Relaxed crystal structures

Cu3CoCrSe4 (P-42m), relaxed in r2SCAN:
{"group": "P-42m", "cell": {"a": 5.604, "c": 5.628}, "sites": [["Cr", "1a", 0, 0, 0], ["Co", "1d", 0.5, 0.5, 0], ["Cu", "2e", 0.5, 0, 0], ["Cu", "1c", 0, 0, 0.5], ["Se", "4n", 0.2531, 0.2531, 0.2519]]}
